Relaxed point defects in BiPa2K3O9 (Cmmm)

Each is one defect in a periodic cell, named by the atoms that it adds and removes. Nearby atoms may have rearranged, and its site needn't be the most stable one. Unless it was free, the lattice is the bulk crystal's, which may come from another functional.

One O vacancy (Bi4K12O35Pa8), relaxed in r2SCAN:
59
Lattice="-9.1058 -3.0344 4.3081 18.2116 0 0 0 6.0688 8.6162" pbc="T T T"
O 6.065 -0.144 2.114
K 15.358 0.02 2.105
K 8.996 0.056 2.05
O 11.966 -0.279 2.211
K 2.951 -0.074 2.252
O 0.08 -0.038 2.251
O 4.536 1.54 4.126
O 10.534 1.42 4.195
O 7.58 1.566 4.239
Bi -0.021 -0.008 4.325
Pa 6.047 0.007 4.3
Pa 12.122 0.012 4.284
O 13.676 1.435 4.27
O -1.478 1.537 4.251
Bi 9.081 3.016 4.302
O -4.827 -1.668 4.39
O 1.421 -1.566 4.44
O 7.461 -1.493 4.383
O -1.627 -1.43 4.367
O 1.518 1.461 4.362
O 4.432 -1.487 4.466
O -6.331 -0.07 6.368
K 2.885 0.019 6.44
O 3.103 2.925 6.424
O 9.119 2.858 6.432
K 6.172 3.037 6.445
K -2.907 0.023 6.487
O -0.067 0.089 6.467
O 6.032 0.13 6.48
K 9.015 0.052 6.542
K 0.015 3.031 6.46
K 12.022 3.025 6.463
O 15.283 2.959 6.462
O 10.65 4.487 8.433
O 7.65 4.602 8.447
O -4.59 1.533 8.541
O 1.566 4.448 8.488
O 4.639 4.469 8.513
O 13.693 4.584 8.508
Pa -6.125 -0.011 8.591
Pa 6.107 0.005 8.614
O 1.514 1.385 8.646
O 10.574 1.508 8.639
O 7.575 1.585 8.627
Pa 3.025 2.989 8.606
Pa -2.997 3.054 8.597
Bi 9.096 3.053 8.571
O -1.441 4.607 8.567
Pa 12.087 6.049 8.61
O -1.491 1.504 8.708
O 4.522 1.443 8.765
O 9.142 3.22 10.645
K -6.133 2.931 10.659
K 0.013 3.067 10.736
O -3.093 3.166 10.74
K 6.197 3.045 10.759
O 2.999 3.182 10.777
Pa -3.05 3.02 12.901
Bi 9.134 3.052 12.895
